Relaxed structures from a DFT study of the asymmetric 46.4° grain boundary (12 -11 5)/(16 -3 -5) (Σ29) in CsCl-type NiAl

They can include metastable forms and reference structures, such as a clean host or a free molecule. Learned potentials proposed many of the starting structures, and made any amorphous part.

A form of the boundary (177 Al and 177 Ni atoms), relaxed in r2SCAN:
354
Lattice="8.5913 0 0.0055 -3.8183 16.256 -0.0109 -3.495 -5.0093 30.311" pbc="T T T"
Ni 4.296 0 0
Al -1.909 8.128 0
Ni 1.397 2.873 0.207
Al 3.79 10.975 0.17
Ni -1.389 5.718 0.32
Al 0.979 13.85 0.289
Al 1.908 0.459 0.493
Ni 4.3 8.57 0.511
Al 7.616 3.305 0.713
Ni 1.397 11.442 0.659
Al 4.807 6.166 0.84
Ni -1.402 14.302 0.772
Ni 8.108 0.91 1.047
Al 1.905 9.029 1.02
Al -0.976 11.88 1.142
Ni 5.221 3.753 1.213
Ni 2.432 6.615 1.316
Al 4.796 14.746 1.282
Ni -0.498 9.481 1.528
Al 5.707 1.342 1.564
Ni 5.224 12.302 1.65
Al 2.854 4.189 1.707
Al 0.049 7.081 1.827
Ni 2.411 15.176 1.829
Ni 3.31 1.78 2.094
Al 5.708 9.902 2.063
Ni 0.467 4.63 2.189
Al 2.842 12.754 2.174
Ni 6.277 7.499 2.341
Al 0.022 15.641 2.334
Al 0.929 2.234 2.616
Ni 3.312 10.368 2.561
Ni 0.465 13.208 2.624
Al 6.683 5.085 2.707
Ni 1.473 -0.154 2.794
Al 3.878 7.989 2.843
Al 0.939 10.811 3.047
Ni 7.113 2.709 3.093
Al -1.923 13.666 3.115
Ni 4.316 5.542 3.18
Al 7.644 0.323 3.359
Ni 1.503 8.461 3.389
Ni -1.465 11.279 3.492
Ni 4.288 14.143 3.547
Al 4.736 3.123 3.591
Al 1.934 5.997 3.628
Al -0.937 8.891 3.89
Ni 5.248 0.751 3.951
Al 4.744 11.687 4.028
Ni 2.366 3.579 4.098
Ni -0.43 6.457 4.108
Al 1.883 14.557 4.146
Al 2.824 1.173 4.478
Al -0.032 3.978 4.581
Ni 5.278 9.305 4.615
Ni 2.345 12.077 4.612
Ni -0.479 14.953 4.614
Al 5.771 6.912 4.658
Al 0.978 -0.757 5.035
Al 2.942 9.731 5.039
Al -0.039 12.566 4.991
Ni 6.122 4.437 5.111
Ni 3.405 7.29 5.059
Ni 0.455 1.595 5.229
Ni -2.483 13.091 5.432
Ni 0.559 10.219 5.486
Ni 7.098 -0.278 5.583
Al 6.676 2.081 5.579
Al 3.762 4.885 5.628
Al 0.961 7.87 5.635
Al 3.737 13.594 5.827
Ni 1.358 5.471 5.87
Al -1.792 10.698 5.908
Ni 4.298 2.495 5.975
Al 4.656 0.101 6.235
Ni -1.411 8.281 6.229
Al -1.003 5.83 6.372
Ni 1.322 13.885 6.438
Al 1.98 3.046 6.505
Ni 4.516 11.276 6.468
Ni 5.179 6.314 6.868
Al -1.105 14.266 6.869
Ni 2.332 0.623 7.014
Ni -0.322 3.49 7.018
Al 2.18 11.484 7.071
Ni 0.306 -1.082 7.167
Al 4.755 8.954 7.211
Al 2.814 6.923 7.257
Ni -0.182 11.856 7.408
Al 5.858 3.845 7.525
Al 6.526 -0.883 7.809
Ni 0.379 7.181 7.79
Al -0.263 1.149 7.864
Ni 5.654 1.428 8.177
Ni 1.846 4.97 8.16
Ni 2.249 9.124 8.244
Al -4.076 13.177 8.213
Ni 4.124 -0.9 8.367
Ni 3.669 3.114 8.373
Al -1.993 7.337 8.401
Al -0.233 9.437 8.437
Al -2.299 11.27 8.484
Ni 2.043 13.267 8.801
Al -0.374 5.125 8.851
Al 1.685 -0.894 9.006
Ni 4.226 7.287 9.041
Ni 3.904 11.013 8.984
Al 1.398 2.938 9.18
Al -0.334 13.226 9.378
Ni -1.027 2.922 9.524
Ni 5.862 5.23 9.465
Al 3.499 1.03 9.569
Ni -0.637 -1.133 9.664
Al 1.741 7.096 9.655
Ni -2.648 9.197 9.731
Al 1.571 11.103 9.758
Al 3.509 5.037 9.911
Ni -2.665 13.136 10.166
Al 5.483 -1.071 10.282
Al 5.31 2.931 10.328
Ni -0.652 7.076 10.316
Ni 1.014 0.933 10.399
Al 3.524 9.089 10.389
Ni -0.812 11.035 10.415
Al 3.506 13.025 10.729
Ni 1.165 4.961 10.752
Ni 3.126 -1.105 10.91
Al -1.36 0.907 10.865
Ni 1.069 9.052 10.946
Al -3.057 7.053 10.991
Ni 2.96 2.878 11.115
Al -3.191 11.019 11.208
Al -1.272 4.886 11.367
Ni 1.131 12.982 11.355
Al 0.711 -1.192 11.618
Ni 3.157 6.928 11.575
Ni 4.881 0.839 11.731
Al -1.237 8.988 11.736
Al 0.547 2.843 11.814
Ni 3.007 10.944 11.862
Ni 4.932 4.836 11.979
Al -1.221 12.955 12.069
Ni 6.916 -1.211 12.198
Al 0.733 6.906 12.257
Al 2.52 0.785 12.361
Ni -1.848 2.756 12.424
Ni -3.631 8.924 12.431
Al 0.636 10.892 12.535
Al 2.575 4.798 12.704
Ni -3.626 12.922 12.719
Al 4.51 -1.324 12.902
Ni -1.637 6.829 12.922
Ni 0.12 0.744 13.016
Al 2.565 8.845 13.053
Al 4.416 2.741 13.186
Ni 0.181 4.753 13.336
Ni -1.752 10.849 13.275
Al 2.563 12.869 13.383
Ni 2.132 -1.368 13.558
Al 4.524 6.759 13.584
Al -2.236 0.666 13.709
Ni 2.018 2.683 13.845
Ni 0.209 8.789 13.776
Al -4.136 10.806 13.914
Al -2.229 4.676 14.023
Ni 0.187 12.797 14.055
Al -0.295 -1.412 14.23
Ni 2.137 6.722 14.244
Ni 3.972 0.598 14.38
Al -2.177 8.719 14.438
Al -0.365 2.632 14.514
Ni 2.069 10.73 14.594
Ni 3.971 4.647 14.719
Al -2.219 12.772 14.742
Ni 5.914 -1.48 14.911
Al -0.27 6.644 14.932
Al 1.587 0.547 15.038
Ni 4.032 8.664 15.081
Ni -2.735 2.567 15.23
Al -0.289 10.684 15.273
Al 1.567 4.587 15.378
Ni -4.616 12.711 15.4
Al 3.516 -1.541 15.569
Ni -2.673 6.584 15.592
Ni -0.771 0.501 15.717
Al 1.662 8.599 15.796
Al 3.474 2.512 15.872
Ni -2.674 10.633 15.93
Ni -0.839 4.509 16.066
Al 1.593 12.643 16.08
Ni 1.111 -1.566 16.256
Al 3.526 6.555 16.288
Al 5.434 0.425 16.397
Ni 1.088 2.442 16.535
Ni -0.721 8.548 16.466
Al 3.534 10.565 16.602
Al -3.226 4.472 16.727
Ni -0.835 12.6 16.752
Al -1.266 -1.638 16.927
Ni 3.05 0.382 17.035
Ni 1.117 6.478 16.975
Al -3.119 8.49 17.125
Al -1.268 2.386 17.258
Ni 1.177 10.487 17.295
Ni 2.935 4.402 17.389
Al -3.212 12.555 17.409
Ni 4.923 -1.691 17.591
Al -1.278 6.433 17.606
Al 0.661 0.339 17.775
Ni 4.929 2.307 17.879
Ni 3.146 8.475 17.887
Al -1.222 10.446 17.95
Al 0.565 4.325 18.053
Ni -5.619 12.442 18.113
Al 2.519 -1.724 18.242
Ni -3.634 6.395 18.331
Ni -1.709 0.287 18.449
Al 0.751 8.388 18.497
Al 2.534 2.243 18.575
Ni -3.584 10.392 18.579
Ni -1.859 4.303 18.736
Al 0.586 12.423 18.693
Al 2.569 6.345 18.944
Ni 0.166 -1.751 18.956
Al 4.488 0.212 19.103
Ni -1.663 8.353 19.196
Al 4.354 4.178 19.32
Ni 0.229 2.179 19.364
Al 2.658 10.324 19.445
Ni -1.828 12.336 19.4
Al -2.209 -1.794 19.582
Ni 0.133 6.27 19.559
Ni 2.11 0.196 19.896
Al -2.227 2.142 19.921
Ni 0.283 10.298 19.912
Ni 1.949 4.155 19.995
Al -4.012 8.3 19.982
Al -4.186 12.302 20.029
Ni 3.963 -1.905 20.145
Al -2.211 6.194 20.4
Al -0.274 0.128 20.553
Ni 3.946 2.034 20.579
Ni 1.935 12.364 20.647
Al -0.443 4.135 20.656
Al -2.201 10.201 20.742
Ni -4.565 6.001 20.846
Ni 2.325 8.309 20.786
Al 1.632 -1.995 20.933
Al -0.1 8.293 21.131
Ni -2.607 0.218 21.326
Ni -2.929 3.944 21.27
Al -0.388 12.125 21.305
Ni -0.746 -2.036 21.51
Al 1.671 6.106 21.46
Al 3.597 -0.039 21.827
Al 1.531 1.794 21.874
Al 3.29 3.894 21.91
Ni -2.372 8.117 21.937
Ni -2.826 12.131 21.943
Al 5.374 -1.946 22.098
Ni -0.951 2.107 22.067
Ni -4.357 9.803 22.133
Ni -0.549 6.261 22.151
Al 1.561 10.082 22.447
Ni 0.918 4.05 22.52
Al -5.229 12.114 22.502
Al -4.56 7.386 22.785
Ni 1.48 -0.625 22.903
Al -3.458 2.278 23.1
Al -1.517 4.308 23.053
Ni 0.992 12.313 23.144
Al -0.882 -0.253 23.24
Ni 1.619 7.741 23.292
Ni -1.035 10.608 23.297
Al 2.403 -3.035 23.441
Ni -3.882 4.917 23.442
Ni -3.219 -0.045 23.842
Al -0.682 8.185 23.806
Ni -0.025 -2.654 23.873
Al 2.301 5.401 23.939
Ni 2.708 2.95 24.081
Al -3.359 11.13 24.076
Ni -3 8.736 24.336
Al 3.09 0.533 24.403
Ni -0.06 5.76 24.441
Al -2.439 -2.363 24.484
Al 0.337 3.361 24.675
Al -2.464 6.346 24.683
Al -5.378 9.15 24.732
Ni -5.8 11.509 24.728
Ni 0.738 1.012 24.825
Ni 3.78 -1.86 24.878
Ni 0.842 9.636 25.082
Ni -4.824 6.794 25.2
Al 1.337 -1.335 25.32
Al -1.645 1.5 25.271
Ni -2.107 3.941 25.251
Al 0.32 11.988 25.276
Ni 1.776 -3.722 25.697
Ni -1.047 -0.846 25.698
Ni -3.981 1.926 25.696
Al -4.473 4.319 25.653
Al 1.33 7.253 25.729
Al -1.526 10.058 25.832
Al -0.586 -3.326 26.164
Ni 1.727 4.774 26.202
Ni -1.069 7.652 26.212
Al -3.446 -0.456 26.283
Al 2.234 2.34 26.42
Ni -3.95 10.48 26.36
Al -0.637 5.234 26.683
Al -3.439 8.108 26.72
Ni -2.99 -2.912 26.763
Ni 2.763 -0.048 26.819
Ni -0.206 2.77 26.922
Al -6.347 10.908 26.952
Ni -3.018 5.689 27.131
Al 3.221 -2.435 27.196
Ni -5.815 8.522 27.218
Al 0.359 0.42 27.264
Al -2.581 3.242 27.467
Ni -0.176 11.385 27.517
Al -5.385 6.146 27.604
Ni 0.833 -1.977 27.687
Al 0.368 8.997 27.695
Ni -2.015 0.863 27.75
Al 1.276 -4.41 27.976
Ni -4.979 3.732 27.97
Al -1.545 -1.523 28.136
Ni 0.831 6.601 28.121
Al -4.411 1.329 28.248
Ni -2.013 9.451 28.217
Ni -1.113 -3.945 28.482
Al 1.249 4.15 28.484
Al -1.557 7.042 28.603
Ni -3.927 -1.071 28.661
Al -4.41 9.889 28.747
Ni 1.795 1.75 28.783
Al -3.498 -3.515 29.029
Ni -1.135 4.616 28.994
Ni -3.923 7.478 29.098
Al 2.273 -0.649 29.169
Al -0.607 2.202 29.291
Ni -6.811 10.321 29.264
Ni 2.7 -3.071 29.539
Al -3.51 5.065 29.471
Al -6.318 7.926 29.597
Ni -0.099 -0.211 29.652
Ni -3.002 2.661 29.8
Al -0.611 10.772 29.818
Al 0.319 -2.619 30.022
Ni -5.905 5.513 29.986
Al -2.492 0.256 30.14
Ni -0.1 8.358 30.103

A form of the boundary (192 Al and 192 Ni atoms), relaxed in r2SCAN:
384
Lattice="8.5913 0 0.0016 -3.8183 16.256 -0.0087 0.3948 1.5047 32.9136" pbc="T T T"
Ni 2.923 1.43 0.034
Al 5.265 9.568 0.056
Ni 0.015 4.301 0.214
Al 2.361 12.417 0.325
Ni 5.695 7.173 0.394
Al -0.516 15.269 0.427
Al 0.524 1.898 0.496
Ni 2.896 10.017 0.587
Al 6.208 4.746 0.746
Ni -0.053 12.869 0.808
Al 3.325 7.591 0.904
Ni -2.908 15.724 0.934
Ni 6.736 2.341 1.037
Al 0.506 10.465 1.104
Ni 3.806 5.166 1.252
Al -2.431 13.297 1.34
Al 3.312 16.151 1.444
Ni 0.957 8.02 1.464
Al 4.343 2.779 1.556
Ni -1.882 10.893 1.592
Al 1.429 5.611 1.804
Ni 4.755 0.326 1.907
Al -1.434 8.479 1.948
Ni 3.772 13.76 1.879
Ni 1.976 3.219 1.989
Al 4.324 11.379 2.131
Ni -0.953 6.096 2.299
Al 2.382 0.802 2.392
Ni 4.78 8.966 2.373
Al 1.391 14.183 2.351
Al -0.433 3.717 2.542
Al 5.248 6.543 2.697
Ni 1.954 11.83 2.689
Ni -0.003 1.303 2.787
Ni -1.011 14.667 2.772
Al 2.388 9.387 2.941
Ni 5.759 4.15 3.132
Al -0.475 12.263 3.167
Ni 2.844 6.966 3.269
Al -3.375 15.088 3.311
Al 6.182 1.698 3.371
Ni 0.009 9.822 3.403
Al 3.335 4.563 3.637
Al 0.48 7.37 3.822
Ni 3.845 2.12 3.877
Al 6.224 10.283 3.934
Ni -2.858 12.694 3.858
Ni 2.809 15.481 3.865
Al 1.472 2.622 4.254
Ni 6.659 7.814 4.327
Al 3.389 13.137 4.331
Al 0.436 15.944 4.272
Ni 0.965 4.979 4.383
Ni 3.873 10.721 4.396
Al 7.223 5.449 4.706
Al 4.261 8.332 4.683
Ni -1.979 16.453 4.743
Ni 7.592 3.075 4.753
Ni 1.023 13.568 4.847
Al 1.449 11.197 4.93
Ni 4.862 6.011 4.954
Al 8.049 0.717 5.069
Al -1.338 14.062 5.179
Ni 1.838 8.734 5.299
Al 5.181 3.625 5.491
Ni -0.974 11.631 5.476
Ni 5.621 1.065 5.674
Al 2.549 6.351 5.694
Al -0.543 9.184 5.683
Ni 4.971 14.653 5.756
Al 3.229 1.429 6.145
Ni 2.753 3.886 6.058
Ni 0.195 6.82 6.221
Ni 5.65 9.605 6.173
Al 2.625 14.911 6.331
Ni 0.8 2.301 6.4
Al 5.191 12.26 6.4
Al 3.234 10.084 6.609
Ni 0.252 15.307 6.668
Al 6.419 6.912 6.87
Al 7.035 2.484 6.988
Ni 4.122 7.781 7.024
Ni 0.83 10.643 7.076
Al 0.352 4.559 7.177
Ni 4.412 5.418 7.224
Ni 2.745 12.494 7.393
Al 0.179 0.362 7.49
Al 0.24 12.92 7.538
Ni 4.619 2.659 7.624
Al -1.51 10.743 7.667
Al -1.865 14.712 7.735
Al 0.393 8.51 8.024
Ni 6.303 0.422 8.054
Ni 6.48 4.459 8.242
Al 2.189 2.59 8.262
Ni 4.68 10.651 8.294
Ni 4.343 14.46 8.267
Al 2.245 6.473 8.378
Al 3.954 0.431 8.639
Ni 6.4 8.588 8.625
Ni -0.332 6.363 8.819
Ni -0.166 2.456 8.881
Al 2.195 10.55 8.955
Ni -2.235 12.605 8.951
Al 2.029 14.509 9.01
Al 4.003 4.374 9.172
Al 4.009 8.48 9.305
Ni -2.206 16.617 9.423
Al 5.993 2.362 9.558
Ni -0.16 10.399 9.569
Al 3.982 12.504 9.614
Ni -0.338 14.424 9.617
Ni 1.578 4.443 9.684
Al 5.87 6.378 9.652
Al 3.985 16.507 9.987
Ni 1.671 8.353 10.072
Ni 3.597 2.255 10.234
Al 6.018 10.426 10.226
Ni 1.534 12.474 10.236
Al -0.776 4.362 10.285
Al -2.72 14.458 10.436
Ni 3.497 6.333 10.54
Al -0.755 8.273 10.596
Ni 1.616 16.423 10.62
Al 1.19 2.27 10.881
Ni 3.637 10.376 10.853
Al -0.779 12.384 10.941
Ni 5.455 4.278 11.07
Al 1.099 6.274 11.136
Ni 3.482 14.388 11.084
Ni 5.465 8.226 11.284
Al -0.749 16.357 11.326
Ni 7.414 2.216 11.512
Al 1.214 10.32 11.534
Al 3.046 4.198 11.716
Ni 5.426 12.347 11.658
Ni 7.306 6.206 11.807
Al 1.104 14.323 11.776
Al 3.093 8.239 12.035
Ni -3.14 16.353 11.989
Al 5.016 2.105 12.197
Ni -1.157 10.228 12.16
Al 3.03 12.286 12.301
Ni 0.654 4.173 12.351
Al 4.956 6.159 12.53
Ni -1.282 14.254 12.492
Ni 0.683 8.168 12.649
Al 3.056 16.297 12.646
Ni 2.631 2.042 12.846
Al 5.018 10.184 12.845
Al 6.887 4.093 13.042
Ni 0.652 12.229 13.017
Ni 2.55 6.107 13.193
Al 4.93 14.229 13.152
Al 6.885 8.108 13.328
Ni 0.681 16.218 13.322
Al 0.225 2.009 13.524
Ni 2.633 10.16 13.515
Ni 4.507 4.016 13.716
Al -1.722 12.142 13.67
Ni 2.54 14.172 13.832
Al 0.175 6.052 13.85
Ni 4.513 8.064 14.031
Al -1.712 16.177 14.012
Ni 6.437 1.945 14.2
Al 0.225 10.079 14.185
Ni 4.483 12.102 14.337
Al 2.117 3.963 14.364
Al 0.17 14.114 14.516
Ni 6.388 5.998 14.564
Al 2.114 8.017 14.69
Ni 4.488 16.132 14.658
Ni 6.427 10.011 14.848
Al 4.038 1.879 14.863
Ni -0.257 3.914 15.036
Al 2.105 12.046 15.027
Al 4.011 5.932 15.205
Ni -2.227 14.056 15.186
Ni -0.274 7.951 15.34
Al 2.104 16.074 15.357
Ni 1.652 1.832 15.534
Al 4.031 9.971 15.538
Al 5.952 3.853 15.718
Ni -0.283 11.977 15.691
Ni 1.628 5.878 15.859
Al 3.991 14.004 15.856
Al 5.93 7.9 16.047
Ni -0.288 16.019 16.029
Al 7.855 1.778 16.215
Ni 1.636 9.905 16.207
Ni 3.57 3.792 16.366
Al 5.92 11.921 16.359
Ni 1.603 13.953 16.548
Al -0.746 5.824 16.555
Ni 3.538 7.839 16.707
Al -2.681 15.966 16.7
Ni 5.462 1.726 16.886
Al -0.756 9.844 16.867
Al 1.183 3.741 17.058
Ni 3.546 11.866 17.055
Ni 5.457 5.767 17.224
Al -0.778 13.891 17.196
Al 1.143 7.773 17.376
Ni 3.521 15.913 17.38
Al 3.07 1.67 17.557
Ni 5.448 9.793 17.574
Ni 7.401 3.689 17.729
Al 1.163 11.812 17.709
Al 3.068 5.698 17.887
Ni 5.431 13.83 17.878
Ni -1.253 7.733 18.066
Al 1.136 15.866 18.051
Al 3.06 9.728 18.224
Ni 0.686 1.612 18.257
Al 5.004 3.631 18.398
Ni -1.214 11.746 18.351
Ni 0.691 5.643 18.577
Al 3.057 13.782 18.551
Al 4.949 7.665 18.729
Ni -1.263 15.8 18.715
Al 6.886 1.567 18.902
Ni 0.661 9.68 18.883
Ni 2.634 3.572 19.082
Al 4.999 11.692 19.064
Al 6.896 5.603 19.244
Ni 0.667 13.728 19.198
Ni 2.541 7.585 19.4
Al 4.949 15.735 19.391
Ni 4.493 1.527 19.592
Al -1.712 9.637 19.587
Ni 2.624 11.637 19.721
Al 0.244 3.515 19.762
Ni 4.522 5.515 19.898
Al -1.713 13.652 19.872
Al 0.155 7.561 20.069
Ni 2.543 15.702 20.069
Al 2.117 1.448 20.268
Ni 4.491 9.577 20.265
Ni 6.456 3.49 20.422
Al 0.217 11.585 20.384
Al 2.144 5.459 20.614
Ni 4.52 13.572 20.563
Al 0.157 15.639 20.717
Ni 6.331 7.517 20.754
Ni 8.314 1.392 20.925
Al 2.081 9.505 20.88
Al 4.07 3.421 21.139
Ni -2.133 11.539 21.108
Al 2.128 13.546 21.199
Ni -0.253 5.398 21.256
Al 3.96 7.425 21.381
Ni -2.24 15.529 21.402
Al 5.923 1.387 21.589
Ni -0.291 9.519 21.63
Ni 1.692 3.356 21.83
Al 4.074 11.471 21.778
Ni -0.282 13.467 21.844
Al 5.953 5.361 21.973
Al 3.984 15.474 22.034
Ni 1.536 7.369 22.061
Ni 3.557 1.322 22.295
Al 5.929 9.471 22.318
Ni 1.677 11.411 22.375
Al 7.894 3.286 22.478
Al 5.95 13.382 22.629
Ni 3.64 5.271 22.678
Al -0.844 7.319 22.688
Ni 1.577 15.489 22.68
Ni 3.503 9.391 22.842
Al 1.189 1.237 22.927
Ni 3.596 13.301 23.231
Ni 5.511 3.321 23.297
Al 1.192 5.24 23.3
Ni 5.334 7.346 23.345
Al -0.696 11.366 23.262
Al -0.819 15.382 23.356
Ni 7.38 1.127 23.491
Al 1.164 9.265 23.609
Al 1.171 13.37 23.742
Al 3.144 3.235 23.904
Ni 7.409 5.139 23.963
Al 2.979 7.194 23.959
Ni 5.339 15.288 24.033
Ni 5.506 11.382 24.095
Ni -1.226 9.156 24.289
Al 1.22 17.313 24.275
Al 2.929 11.272 24.536
Ni 0.831 3.285 24.648
Ni 0.494 7.093 24.62
Ni -1.306 13.285 24.672
Al 2.985 15.155 24.652
Al 4.781 9.234 24.89
Ni -1.129 17.322 24.86
Al 7.039 3.033 25.179
Al 6.684 7.001 25.248
Ni 0.554 15.085 25.291
Al 4.934 4.824 25.376
Al 4.995 17.383 25.424
Ni 2.429 5.25 25.521
Ni 0.762 12.326 25.69
Al 4.822 13.186 25.737
Ni 4.344 7.101 25.839
Ni 1.052 9.964 25.89
Al -1.861 15.261 25.926
Al -1.245 10.832 26.045
Ni 4.922 2.437 26.247
Al 1.94 7.66 26.306
Al -0.017 5.485 26.515
Ni 4.374 15.444 26.514
Al 2.549 2.834 26.583
Ni -0.476 8.139 26.741
Ni 4.979 10.924 26.693
Al 1.945 16.315 26.769
Ni 2.421 13.858 26.856
Ni 0.203 3.092 27.158
Al 5.717 8.56 27.231
Al 2.625 11.393 27.22
Ni -0.447 16.679 27.24
Ni 6.147 6.114 27.439
Al -0.007 14.12 27.423
Ni 3.336 9.011 27.615
Al 6.512 3.683 27.735
Al -2.876 17.027 27.845
Al 3.725 6.548 27.984
Ni 0.312 11.734 27.961
Ni 4.151 4.177 28.067
Ni 7.153 1.292 28.171
Al 0.913 9.413 28.231
Al -2.049 12.295 28.208
Ni -2.418 14.669 28.161
Ni 1.301 7.024 28.518
Ni 4.209 12.765 28.531
Al 4.738 1.8 28.643
Al 1.785 4.607 28.583
Ni -1.485 9.931 28.587
Al 3.702 15.123 28.66
Ni 2.365 2.263 29.049
Al -1.051 7.462 28.98
Ni 1.329 15.625 29.037
Ni 8.032 5.05 29.056
Al 4.694 10.375 29.093
Al 1.838 13.181 29.277
Ni 5.164 7.922 29.511
Al -1.009 16.046 29.543
Al 8.549 2.656 29.603
Ni 2.33 10.779 29.645
Al 5.649 5.481 29.747
Ni -0.585 13.594 29.782
Al 2.786 8.357 29.973
Ni 6.185 3.078 30.142
Ni 5.177 16.442 30.127
Ni 3.22 5.914 30.225
Al -0.074 11.201 30.218
Al 5.607 14.027 30.372
Ni 0.394 8.778 30.541
Al 2.792 16.943 30.523
Al 3.783 3.562 30.564
Ni 6.127 11.649 30.615
Al 0.85 6.365 30.783
Ni 3.198 14.526 30.926
Ni 1.402 3.985 31.035
Al 6.608 9.265 30.966
Ni 0.419 17.418 31.008
Al 3.745 12.134 31.11
Ni 7.056 6.851 31.322
Al 0.831 14.966 31.358
Al 1.862 1.593 31.47
Ni 4.217 9.725 31.45
Al 7.604 4.448 31.574
Ni 1.367 12.579 31.662
Al 4.668 7.279 31.81
Ni -1.562 15.404 31.877
Ni 8.082 2.02 31.98
Al 1.849 10.154 32.01
Ni 5.227 4.876 32.107
Al -1.034 12.999 32.168
Ni 2.278 7.728 32.327
Al 4.65 15.846 32.418
Al 5.69 2.476 32.488
Ni -0.521 10.571 32.521
Al 2.813 5.327 32.589
Ni 5.159 13.443 32.7
Al -0.091 8.177 32.859
Ni 2.25 16.315 32.881
